Relaxed structures from a DFT study of As on N's site at the I2 stacking fault on (0001) in GaN (P63mc)

They can include metastable forms and reference structures, such as a clean host or a free molecule. Learned potentials proposed many of the starting structures, and made any amorphous part.

A guest at one site (AsGa120N119), relaxed in r2SCAN:
240
Lattice="9.551 -5.5143 0 0 11.0286 0 -1.5918 -0.9191 25.9299" pbc="T T T"
Ga 4.775 -2.757 0.015
Ga 7.959 -2.758 0.013
Ga 0 -0.001 0.015
Ga 3.183 0.002 0.006
Ga 6.368 0.002 0.006
Ga 1.593 2.755 0.006
Ga 4.776 2.757 0.003
Ga 7.958 2.755 0.006
Ga 0 5.514 0.015
Ga 3.186 5.514 0.006
Ga 6.365 5.513 0.006
Ga 1.592 8.271 0.013
N 4.776 -2.758 1.96
N 7.96 -2.758 1.959
N 0 0 1.961
N 3.184 0 1.955
N 6.368 0 1.955
N 1.593 2.756 1.955
N 4.776 2.757 1.952
N 7.959 2.756 1.955
N 0 5.514 1.96
N 3.185 5.514 1.955
N 6.367 5.514 1.955
N 1.592 8.271 1.959
Ga 6.368 -3.678 2.594
Ga 1.593 -0.919 2.595
Ga 4.776 -0.918 2.592
Ga 7.959 -0.919 2.594
Ga 0.001 1.838 2.595
Ga 3.185 1.838 2.592
Ga 6.367 1.838 2.592
Ga 1.593 4.594 2.592
Ga 4.776 4.594 2.592
Ga 7.958 4.594 2.592
Ga 0 7.353 2.594
Ga 3.184 7.351 2.594
N 6.368 -3.677 4.54
N 1.592 -0.919 4.542
N 4.777 -0.919 4.541
N 7.96 -0.92 4.542
N 0.001 1.838 4.542
N 3.185 1.838 4.54
N 6.368 1.838 4.54
N 1.593 4.595 4.541
N 4.776 4.595 4.54
N 7.959 4.594 4.54
N 0 7.352 4.54
N 3.184 7.352 4.542
Ga 4.777 -2.758 5.177
Ga 7.959 -2.758 5.178
Ga 0 -0.001 5.178
Ga 3.185 -0.001 5.177
Ga 6.369 0 5.178
Ga 1.593 2.757 5.177
Ga 4.777 2.757 5.176
Ga 7.96 2.756 5.177
Ga 0.001 5.515 5.177
Ga 3.185 5.515 5.178
Ga 6.368 5.515 5.177
Ga 1.592 8.271 5.178
N 4.778 -2.758 7.125
N 7.958 -2.759 7.125
N -0.002 -0.002 7.126
N 3.185 -0.001 7.125
N 6.371 -0.001 7.126
N 1.592 2.758 7.125
N 4.778 2.758 7.124
N 7.961 2.756 7.125
N 0.001 5.516 7.125
N 3.185 5.517 7.126
N 6.368 5.516 7.125
N 1.59 8.271 7.125
Ga 6.368 -3.676 7.769
Ga 1.591 -0.92 7.76
Ga 4.778 -0.92 7.76
Ga 7.965 -0.922 7.761
Ga -0.001 1.837 7.76
Ga 3.185 1.838 7.758
Ga 6.37 1.837 7.76
Ga 1.592 4.597 7.76
Ga 4.777 4.597 7.76
Ga 7.955 4.593 7.762
Ga 0.001 7.352 7.769
Ga 3.185 7.358 7.761
N 6.368 -3.676 9.721
N 1.588 -0.92 9.707
N 4.781 -0.92 9.707
N 7.972 -0.926 9.709
N -0.002 1.835 9.707
N 3.184 1.838 9.704
N 6.371 1.835 9.707
N 1.594 4.6 9.707
N 4.775 4.6 9.707
N 7.948 4.589 9.709
N 0.001 7.353 9.721
N 3.184 7.366 9.708
Ga -0.012 -0.007 10.332
Ga 3.184 -0.003 10.333
Ga 6.381 -0.007 10.332
Ga 1.59 2.759 10.333
Ga 4.779 2.759 10.333
Ga 3.184 5.529 10.332
Ga 4.777 -2.752 10.357
Ga 7.963 -2.76 10.356
Ga 7.956 2.754 10.357
Ga 0.005 5.513 10.357
Ga 6.364 5.513 10.357
Ga 1.592 8.276 10.356
N 7.967 -2.763 12.311
N 4.777 -2.748 12.311
N -0.027 -0.015 12.274
N 3.184 -0.002 12.281
N 6.395 -0.015 12.274
N 1.59 2.758 12.281
N 4.778 2.758 12.281
N 7.952 2.752 12.311
N 0.009 5.511 12.311
N 3.184 5.546 12.274
N 6.359 5.511 12.311
N 1.591 8.281 12.311
Ga 7.953 -4.602 12.949
Ga 6.377 -1.84 12.949
Ga 1.562 0.902 12.876
Ga 4.805 0.902 12.876
Ga 7.966 0.912 12.949
Ga 3.184 3.711 12.876
Ga 1.595 6.443 12.949
Ga 4.773 6.443 12.949
Ga -0.009 9.189 12.949
Ga 3.184 -1.829 12.954
Ga 0.008 3.672 12.954
Ga 6.36 3.672 12.954
N 1.546 0.893 14.808
N 4.821 0.893 14.808
N 3.183 3.729 14.808
N 7.952 -4.605 14.903
N 3.183 -1.823 14.915
N 6.379 -1.839 14.903
N 7.965 0.91 14.903
N 0.013 3.669 14.915
N 6.354 3.669 14.915
N 1.597 6.444 14.903
N 4.77 6.444 14.903
N -0.012 9.19 14.903
Ga 3.183 1.838 15.229
Ga 6.367 -3.676 15.543
Ga 1.579 -0.913 15.548
Ga 4.787 -0.913 15.547
Ga -0.002 1.825 15.548
Ga 6.368 1.825 15.547
Ga 1.602 4.603 15.547
Ga 4.764 4.603 15.547
Ga 0 7.353 15.543
Ga 7.97 -0.925 15.557
Ga 7.947 4.589 15.557
Ga 3.183 7.366 15.557
N 6.367 -3.676 17.494
N 1.535 -0.99 17.509
N 4.831 -0.99 17.509
N 7.979 -0.931 17.514
N -0.09 1.825 17.509
As 3.183 1.838 17.487
N 6.456 1.825 17.509
N 7.938 4.583 17.514
N 1.558 4.679 17.509
N 4.808 4.679 17.509
N -0.001 7.352 17.494
N 3.183 7.376 17.514
Ga 7.902 -4.615 18.158
Ga 6.413 -1.877 18.158
Ga 3.183 -1.815 18.156
Ga 8.015 0.899 18.158
Ga 0.019 3.665 18.156
Ga 6.347 3.665 18.156
Ga 1.58 6.493 18.158
Ga 4.786 6.493 18.158
Ga -0.047 9.152 18.158
Ga 1.352 0.781 18.259
Ga 5.015 0.781 18.259
Ga 3.183 3.953 18.259
N 7.946 -4.6 20.115
N 3.183 -1.83 20.115
N 6.377 -1.846 20.115
N 7.97 0.914 20.115
N 0.006 3.672 20.115
N 6.36 3.672 20.115
N 1.59 6.446 20.115
N 4.776 6.446 20.115
N -0.011 9.183 20.115
N 1.543 0.891 20.185
N 4.823 0.891 20.185
N 3.183 3.732 20.185
Ga 3.183 1.838 20.715
Ga 6.367 -3.676 20.767
Ga 1.583 -0.945 20.787
Ga 4.783 -0.945 20.787
Ga 7.963 -0.922 20.757
Ga -0.028 1.844 20.787
Ga 6.393 1.844 20.787
Ga 1.573 4.615 20.787
Ga 4.793 4.615 20.787
Ga 7.954 4.593 20.757
Ga -0.001 7.352 20.767
Ga 3.183 7.357 20.757
N 6.367 -3.677 22.715
N 1.591 -0.931 22.729
N 4.775 -0.931 22.729
N 7.958 -0.919 22.71
N -0.01 1.843 22.729
N 3.183 1.838 22.685
N 6.377 1.843 22.729
N 1.582 4.601 22.729
N 4.785 4.601 22.729
N 7.96 4.596 22.71
N 0 7.352 22.715
N 3.183 7.351 22.71
Ga 1.594 0.92 23.339
Ga 4.773 0.92 23.339
Ga 3.183 3.673 23.339
Ga 7.955 -4.598 23.359
Ga 3.183 -1.845 23.363
Ga 6.371 -1.84 23.358
Ga 7.963 0.916 23.358
Ga -0.006 3.679 23.363
Ga 6.373 3.679 23.363
Ga 1.592 6.438 23.358
Ga 4.775 6.438 23.358
Ga -0.005 9.188 23.359
N 7.957 -4.598 25.305
N 3.184 -1.84 25.308
N 6.37 -1.839 25.305
N 1.593 0.919 25.292
N 4.775 0.919 25.292
N 7.961 0.917 25.305
N -0.001 3.677 25.308
N 3.184 3.675 25.292
N 6.369 3.677 25.307
N 1.593 6.435 25.305
N 4.775 6.435 25.305
N -0.003 9.19 25.305

A guest at one site (AsGa120N119), relaxed in r2SCAN:
240
Lattice="9.551 -5.5143 0 0 11.0286 0 -1.5918 -0.9191 25.9299" pbc="T T T"
N 7.926 -2.673 1.949
As 0 0 1.92
N 3.273 -0.012 1.949
N 6.368 0 1.936
N 7.904 2.686 1.949
N 1.626 2.841 1.949
N 3.184 5.515 1.936
N 6.278 5.502 1.949
N 1.648 8.201 1.949
N 4.796 -2.768 1.952
N 4.756 2.746 1.952
N 0 5.538 1.952
Ga 6.387 -3.687 2.596
Ga 4.832 -0.939 2.598
Ga 7.949 -0.86 2.598
Ga 3.165 1.828 2.596
Ga 6.322 1.8 2.598
Ga 4.72 4.575 2.598
Ga 1.603 4.654 2.598
Ga 3.23 7.314 2.598
Ga 0 7.375 2.596
Ga 1.83 -1.056 2.698
Ga 0 2.113 2.698
Ga 7.722 4.458 2.698
N 6.374 -3.68 4.555
N 1.641 -0.947 4.625
N 4.788 -0.924 4.555
N 7.958 -0.906 4.555
N 3.178 1.835 4.555
N 6.357 1.831 4.555
N 0 1.894 4.625
N 1.594 4.609 4.555
N 4.764 4.59 4.555
N 7.911 4.568 4.625
N 3.195 7.345 4.555
N 0 7.36 4.555
Ga 4.78 -2.759 5.198
Ga 7.941 -2.737 5.227
Ga 0 0 5.154
Ga 3.211 0.006 5.227
Ga 6.368 0 5.207
Ga 7.951 2.732 5.227
Ga 1.611 2.778 5.227
Ga 4.772 2.755 5.198
Ga 0 5.52 5.198
Ga 3.184 5.515 5.207
Ga 6.341 5.52 5.227
Ga 1.601 8.246 5.227
N 0 0 7.125
N 4.775 -2.756 7.15
N 7.95 -2.751 7.169
N 3.194 0.006 7.169
N 6.368 0 7.155
N 7.959 2.746 7.169
N 1.602 2.764 7.169
N 4.777 2.758 7.15
N 0 5.514 7.15
N 3.184 5.515 7.155
N 6.358 5.52 7.169
N 1.593 8.261 7.169
Ga 6.362 -3.673 7.803
Ga 1.59 -0.917 7.778
Ga 4.78 -0.921 7.798
Ga 7.96 -0.914 7.798
Ga 0 1.836 7.778
Ga 3.19 1.842 7.803
Ga 6.363 1.837 7.798
Ga 1.592 4.601 7.798
Ga 4.772 4.593 7.798
Ga 7.962 4.597 7.778
Ga 0 7.346 7.803
Ga 3.189 7.351 7.798
N 6.367 -3.675 9.748
N 1.591 -0.918 9.732
N 4.778 -0.921 9.745
N 7.961 -0.916 9.745
N 0.001 1.838 9.732
N 3.186 1.839 9.748
N 6.365 1.838 9.745
N 1.592 4.598 9.745
N 4.774 4.594 9.745
N 7.961 4.596 9.732
N 0 7.351 9.748
N 3.187 7.352 9.745
Ga 4.777 -2.757 10.383
Ga 7.962 -2.757 10.374
Ga 0 0 10.37
Ga 3.183 -0.001 10.374
Ga 6.368 0 10.381
Ga 1.59 2.757 10.374
Ga 4.776 2.757 10.383
Ga 7.959 2.76 10.375
Ga 0 5.515 10.383
Ga 3.184 5.515 10.381
Ga 6.369 5.513 10.375
Ga 1.593 8.274 10.374
N 4.776 -2.757 12.331
N 7.961 -2.757 12.325
N 0 0 12.322
N 3.184 0 12.325
N 6.368 0 12.33
N 1.591 2.757 12.325
N 4.776 2.758 12.331
N 7.959 2.759 12.326
N 0 5.515 12.331
N 3.184 5.515 12.33
N 6.369 5.514 12.326
N 1.593 8.273 12.325
Ga 7.96 -4.595 12.963
Ga 3.184 -1.837 12.965
Ga 6.369 -1.838 12.965
Ga 1.592 0.919 12.963
Ga 4.775 0.919 12.965
Ga 7.959 0.921 12.966
Ga 0.001 3.676 12.965
Ga 3.183 3.676 12.965
Ga 6.368 3.677 12.966
Ga 1.592 6.435 12.965
Ga 4.777 6.433 12.966
Ga 0 9.192 12.963
N 7.96 -4.595 14.914
N 3.184 -1.837 14.914
N 6.368 -1.838 14.914
N 1.592 0.919 14.913
N 4.776 0.919 14.914
N 7.959 0.921 14.915
N 0.001 3.676 14.914
N 3.184 3.677 14.914
N 6.368 3.677 14.916
N 1.592 6.435 14.914
N 4.777 6.433 14.915
N 0 9.192 14.914
Ga 6.369 -3.676 15.554
Ga 1.592 -0.919 15.554
Ga 4.776 -0.919 15.553
Ga 7.96 -0.919 15.552
Ga 0 1.839 15.554
Ga 3.184 1.838 15.552
Ga 6.367 1.838 15.555
Ga 1.592 4.596 15.553
Ga 4.775 4.595 15.555
Ga 7.96 4.596 15.555
Ga 0.001 7.354 15.554
Ga 3.184 7.353 15.552
N 6.368 -3.675 17.502
N 1.593 -0.919 17.502
N 4.776 -0.919 17.5
N 7.96 -0.919 17.498
N 0 1.84 17.502
N 3.185 1.839 17.498
N 6.366 1.838 17.503
N 1.592 4.596 17.5
N 4.775 4.595 17.503
N 7.96 4.596 17.504
N 0.002 7.353 17.502
N 3.184 7.353 17.498
Ga 7.96 -4.594 18.139
Ga 3.186 -1.839 18.138
Ga 6.368 -1.835 18.138
Ga 1.594 0.921 18.134
Ga 4.773 0.918 18.138
Ga 7.96 0.918 18.134
Ga 0 3.679 18.138
Ga 3.182 3.675 18.138
Ga 6.367 3.676 18.139
Ga 1.595 6.433 18.138
Ga 4.774 6.435 18.134
Ga 0.002 9.191 18.139
N 7.96 -4.591 20.09
N 3.189 -1.841 20.085
N 6.368 -1.832 20.086
N 1.596 0.922 20.08
N 4.771 0.917 20.086
N 7.96 0.915 20.08
N 0 3.682 20.085
N 3.179 3.674 20.086
N 6.365 3.675 20.089
N 1.597 6.431 20.086
N 4.772 6.436 20.08
N 0.004 9.189 20.09
Ga 6.359 -3.67 20.714
Ga 1.602 -0.914 20.714
Ga 4.776 -0.919 20.731
Ga 7.96 -0.919 20.731
Ga 0.009 1.844 20.714
Ga 3.184 1.838 20.731
Ga 6.367 1.828 20.714
Ga 1.592 4.596 20.731
Ga 4.766 4.6 20.714
Ga 7.96 4.596 20.719
Ga 0.001 7.342 20.714
Ga 3.184 7.353 20.731
N 6.351 -3.663 22.658
N 1.612 -0.91 22.658
N 4.776 -0.919 22.681
N 7.96 -0.918 22.682
N 3.183 1.838 22.682
N 6.366 1.818 22.658
N 0.017 1.851 22.658
N 1.592 4.596 22.681
N 4.757 4.604 22.658
N 7.96 4.596 22.675
N 0.003 7.332 22.658
N 3.185 7.352 22.682
Ga 7.96 -4.557 23.253
Ga 3.189 -1.84 23.324
Ga 6.367 -1.833 23.324
Ga 1.591 0.919 23.324
Ga 4.772 0.917 23.324
Ga 7.96 0.921 23.324
Ga 0.001 3.681 23.324
Ga 3.18 3.675 23.324
Ga 6.335 3.658 23.253
Ga 1.596 6.431 23.324
Ga 4.777 6.433 23.324
Ga 0.033 9.172 23.253
N 7.96 -4.539 25.184
N 6.319 3.648 25.184
N 0.049 9.163 25.184
N 3.191 -1.845 25.275
N 6.37 -1.829 25.275
N 1.581 0.913 25.283
N 4.767 0.917 25.275
N 7.96 0.933 25.283
N -0.002 3.686 25.275
N 3.178 3.67 25.275
N 1.601 6.432 25.275
N 4.787 6.427 25.283
Ga 7.96 4.596 25.587
Ga 3.193 -3.681 25.924
Ga 6.378 -3.669 25.918
Ga 1.594 -0.931 25.918
Ga 4.776 -0.919 25.914
Ga -0.009 1.846 25.918
Ga 3.175 1.833 25.924
Ga 6.357 1.843 25.918
Ga -1.591 4.606 25.924
Ga 1.592 4.596 25.914
Ga 4.775 4.583 25.918
Ga 0.012 7.358 25.918

A guest at one site (AsGa120N119), relaxed in r2SCAN:
240
Lattice="9.551 -5.5143 0 0 11.0286 0 -1.5918 -0.9191 25.9299" pbc="T T T"
Ga 7.903 -2.737 0.005
Ga 0.019 0.011 0.004
Ga 6.348 0.011 0.004
Ga 9.505 0.038 0.005
Ga 8.015 2.777 0.005
Ga 3.184 5.492 0.004
Ga 6.413 5.553 0.005
Ga 1.581 8.213 0.005
Ga 4.786 8.213 0.005
Ga 3.183 -0.274 0.106
Ga 1.354 2.894 0.106
Ga 5.013 2.894 0.106
N 4.777 -2.77 1.963
N 7.947 -2.752 1.963
N 3.184 -0.056 2.032
N 0.006 0.004 1.963
N 6.361 0.004 1.963
N 1.543 2.785 2.032
N 4.824 2.785 2.033
N 7.971 2.762 1.963
N -0.011 5.522 1.963
N 3.184 5.507 1.963
N 6.378 5.522 1.963
N 1.59 8.259 1.963
Ga 6.367 -3.676 2.615
Ga 1.573 -0.939 2.635
Ga 4.794 -0.939 2.635
Ga 7.955 -0.917 2.605
Ga -0.027 1.832 2.635
Ga 3.184 1.838 2.562
Ga 6.394 1.832 2.635
Ga 1.583 4.621 2.634
Ga 4.784 4.621 2.635
Ga 7.963 4.598 2.605
Ga 3.184 7.347 2.605
Ga 0 7.352 2.615
N 3.184 1.838 4.533
N 6.367 -3.676 4.563
N 1.582 -0.925 4.576
N 4.785 -0.925 4.576
N 7.96 -0.92 4.558
N -0.01 1.833 4.576
N 6.377 1.833 4.576
N 1.591 4.607 4.576
N 4.776 4.607 4.576
N 7.958 4.595 4.558
N 0 7.352 4.563
N 3.184 7.354 4.558
Ga 4.775 -2.762 5.206
Ga 7.955 -2.754 5.206
Ga -0.006 -0.003 5.211
Ga 3.184 0.003 5.186
Ga 6.373 -0.003 5.21
Ga 1.594 2.756 5.186
Ga 4.773 2.756 5.186
Ga 7.963 2.76 5.206
Ga -0.005 5.516 5.206
Ga 3.184 5.521 5.21
Ga 6.372 5.516 5.206
Ga 1.592 8.267 5.206
N 3.183 0.001 7.14
N 1.593 2.757 7.14
N 4.774 2.757 7.14
N 4.775 -2.76 7.153
N 7.957 -2.755 7.153
N -0.002 -0.001 7.155
N 6.369 -0.001 7.155
N 7.961 2.759 7.153
N -0.003 5.515 7.153
N 3.183 5.516 7.155
N 6.37 5.515 7.153
N 1.592 8.269 7.153
Ga 6.367 -3.676 7.79
Ga 1.594 -0.918 7.784
Ga 4.773 -0.918 7.784
Ga 7.959 -0.919 7.792
Ga 0.001 1.84 7.784
Ga 3.183 1.838 7.78
Ga 6.366 1.84 7.783
Ga 1.591 4.593 7.784
Ga 4.776 4.593 7.783
Ga 7.959 4.596 7.792
Ga 0 7.352 7.79
Ga 3.184 7.352 7.792
N 6.367 -3.676 9.737
N 1.593 -0.919 9.733
N 4.774 -0.919 9.733
N 7.959 -0.919 9.738
N 0.001 1.839 9.733
N 3.183 1.838 9.73
N 6.367 1.839 9.732
N 1.591 4.594 9.733
N 4.776 4.595 9.732
N 7.959 4.595 9.738
N 0 7.352 9.737
N 3.183 7.353 9.738
Ga 4.775 -2.756 10.37
Ga 7.96 -2.758 10.37
Ga 0.001 0.001 10.369
Ga 3.183 0.001 10.369
Ga 6.366 0.001 10.368
Ga 1.592 2.757 10.369
Ga 4.775 2.757 10.367
Ga 7.958 2.757 10.37
Ga 0.001 5.514 10.37
Ga 3.184 5.513 10.368
Ga 6.366 5.514 10.37
Ga 1.592 8.273 10.37
N 4.775 -2.756 12.32
N 7.96 -2.758 12.32
N 0 0 12.32
N 3.183 0.001 12.32
N 6.367 0.001 12.318
N 1.592 2.757 12.32
N 4.775 2.757 12.318
N 7.959 2.757 12.32
N 0 5.514 12.32
N 3.184 5.514 12.318
N 6.367 5.514 12.32
N 1.592 8.272 12.32
Ga 7.959 -4.595 12.958
Ga 3.183 -1.838 12.958
Ga 6.368 -1.838 12.955
Ga 1.592 0.919 12.959
Ga 4.775 0.92 12.957
Ga 7.959 0.919 12.956
Ga 0 3.676 12.958
Ga 3.184 3.676 12.957
Ga 6.366 3.676 12.955
Ga 1.592 6.434 12.955
Ga 4.775 6.434 12.956
Ga 0 9.19 12.958
N 7.958 -4.595 14.908
N 3.183 -1.839 14.908
N 6.368 -1.838 14.904
N 1.592 0.919 14.91
N 4.776 0.92 14.907
N 7.959 0.919 14.905
N -0.001 3.677 14.908
N 3.185 3.677 14.907
N 6.366 3.676 14.904
N 1.592 6.434 14.904
N 4.775 6.434 14.905
N 0 9.189 14.908
Ga 6.365 -3.675 15.546
Ga 1.591 -0.92 15.547
Ga 4.777 -0.92 15.542
Ga 7.957 -0.918 15.546
Ga -0.001 1.839 15.547
Ga 3.185 1.839 15.547
Ga 6.369 1.84 15.546
Ga 1.592 4.597 15.542
Ga 4.778 4.597 15.546
Ga 7.957 4.594 15.542
Ga 0 7.35 15.546
Ga 3.183 7.35 15.546
N 6.362 -3.673 17.493
N 1.592 -0.923 17.498
N 4.779 -0.921 17.488
N 7.954 -0.916 17.493
N -0.003 1.84 17.498
N 3.187 1.84 17.497
N 6.372 1.841 17.493
N 1.592 4.6 17.488
N 4.78 4.598 17.493
N 7.955 4.593 17.488
N 0 7.347 17.493
N 3.183 7.347 17.494
Ga 7.949 -4.6 18.122
Ga 3.192 -1.844 18.122
Ga 6.367 -1.838 18.139
Ga 1.592 0.919 18.127
Ga 4.785 0.915 18.122
Ga 7.959 0.919 18.139
Ga -0.001 3.687 18.122
Ga 3.184 3.687 18.122
Ga 6.367 3.676 18.139
Ga 1.592 6.433 18.139
Ga 4.775 6.433 18.139
Ga -0.009 9.185 18.122
N 7.94 -4.604 20.066
N 3.2 -1.85 20.066
N 6.366 -1.838 20.09
N 1.592 0.919 20.083
N 4.795 0.911 20.066
N 7.959 0.919 20.089
N -0.002 3.697 20.066
N 3.186 3.697 20.066
N 6.368 3.677 20.09
N 1.592 6.432 20.09
N 4.775 6.433 20.089
N -0.017 9.178 20.066
Ga 6.363 -3.674 20.731
Ga 1.592 -0.957 20.661
Ga 4.774 -0.918 20.732
Ga 7.955 -0.916 20.731
Ga 6.372 1.84 20.731
Ga -0.033 1.857 20.661
Ga 3.216 1.857 20.661
Ga 1.592 4.594 20.732
Ga 4.779 4.598 20.731
Ga 7.96 4.596 20.732
Ga -0.001 7.348 20.731
Ga 3.184 7.348 20.731
N 1.592 -0.975 22.591
N -0.049 1.866 22.591
N 3.232 1.866 22.591
N 6.361 -3.669 22.683
N 4.764 -0.912 22.691
N 7.95 -0.917 22.683
N 6.374 1.845 22.683
N 1.592 4.582 22.691
N 4.784 4.597 22.683
N 7.97 4.602 22.691
N 0.002 7.343 22.683
N 3.181 7.343 22.683
Ga 1.592 0.919 22.995
Ga 7.958 -4.583 23.326
Ga 3.174 -1.845 23.326
Ga 6.358 -1.833 23.332
Ga 4.777 0.931 23.326
Ga 7.959 0.919 23.322
Ga -0.011 3.671 23.326
Ga 3.195 3.671 23.326
Ga 6.376 3.681 23.332
Ga 1.592 6.423 23.332
Ga 4.775 6.433 23.322
Ga 0.01 9.183 23.326
N 7.87 -4.583 25.287
N 3.217 -1.922 25.287
N 6.347 -1.827 25.289
As 1.592 0.919 25.258
N 4.865 0.932 25.287
N 7.959 0.919 25.273
N -0.056 3.747 25.287
N 3.239 3.747 25.287
N 6.387 3.688 25.289
N 1.592 6.41 25.289
N 4.775 6.433 25.273
N -0.034 9.107 25.287
